Relaxed structures: Fm-3m Co(100) on Fm-3m SrPo(100)

4 cells of Co(100) on 1 of SrPo(100), with [01-1] along [011]; the film is strained by −2.7% and −2.7% in the plane and +3.0% along its normal. The learned potential PET-MAD placed the film on the substrate, for up to three pairs of terminations. DFT then relaxed up to 6 Å on each side of the interface, with the rest of the substrate held and the rest of the film rigid, and the same atoms of each slab alone.

The interface (Co28Po6Sr6), relaxed in r2SCAN+rVV10:
40
Lattice="4.8193 0 0 0 4.8193 0 0 0 44.8" pbc="T T F"
Po 4.81 0.007 7.299
Sr 2.401 2.418 7.421
Sr 4.818 0.007 10.712
Po 2.405 2.414 10.738
Po 0 0 14.11
Sr 2.41 2.41 14.11
Sr 0 0 17.517
Po 2.41 2.41 17.517
Po 0 0.001 20.826
Sr 2.41 2.41 20.867
Sr 0 0.005 24.131
Po 2.409 2.415 24.3
Co 1.221 1.224 26.788
Co 3.6 1.224 26.788
Co 1.221 3.604 26.788
Co 3.601 3.604 26.789
Co 0.001 0.004 28.506
Co 2.411 0.004 28.545
Co 0.001 2.414 28.545
Co 2.411 2.414 28.594
Co 1.202 1.205 30.357
Co 3.62 1.205 30.357
Co 1.202 3.623 30.357
Co 3.62 3.623 30.357
Co 0.001 0.004 32.155
Co 2.411 0.004 32.155
Co 0.001 2.414 32.155
Co 2.411 2.414 32.155
Co 1.206 1.209 33.958
Co 3.616 1.209 33.958
Co 1.206 3.619 33.958
Co 3.616 3.619 33.958
Co 0.001 0.004 35.761
Co 2.411 0.004 35.761
Co 0.001 2.414 35.761
Co 2.411 2.414 35.761
Co 1.206 1.209 37.564
Co 3.616 1.209 37.564
Co 1.206 3.619 37.564
Co 3.616 3.619 37.564

The strained slab of Fm-3m Co(100) alone (Co28), relaxed in r2SCAN+rVV10:
28
Lattice="4.8193 0 0 0 4.8193 0 0 0 24" pbc="T T F"
Co 1.206 1.209 6.63
Co 3.616 1.209 6.63
Co 1.206 3.619 6.63
Co 3.616 3.619 6.63
Co 0.001 0.004 8.384
Co 2.411 0.004 8.384
Co 0.001 2.414 8.384
Co 2.411 2.414 8.384
Co 1.206 1.209 10.202
Co 3.616 1.209 10.202
Co 1.206 3.619 10.202
Co 3.616 3.619 10.202
Co 0.001 0.004 12
Co 2.411 0.004 12
Co 0.001 2.414 12
Co 2.411 2.414 12
Co 1.206 1.209 13.803
Co 3.616 1.209 13.803
Co 1.206 3.619 13.803
Co 3.616 3.619 13.803
Co 0.001 0.004 15.606
Co 2.411 0.004 15.606
Co 0.001 2.414 15.606
Co 2.411 2.414 15.606
Co 1.206 1.209 17.409
Co 3.616 1.209 17.409
Co 1.206 3.619 17.409
Co 3.616 3.619 17.409
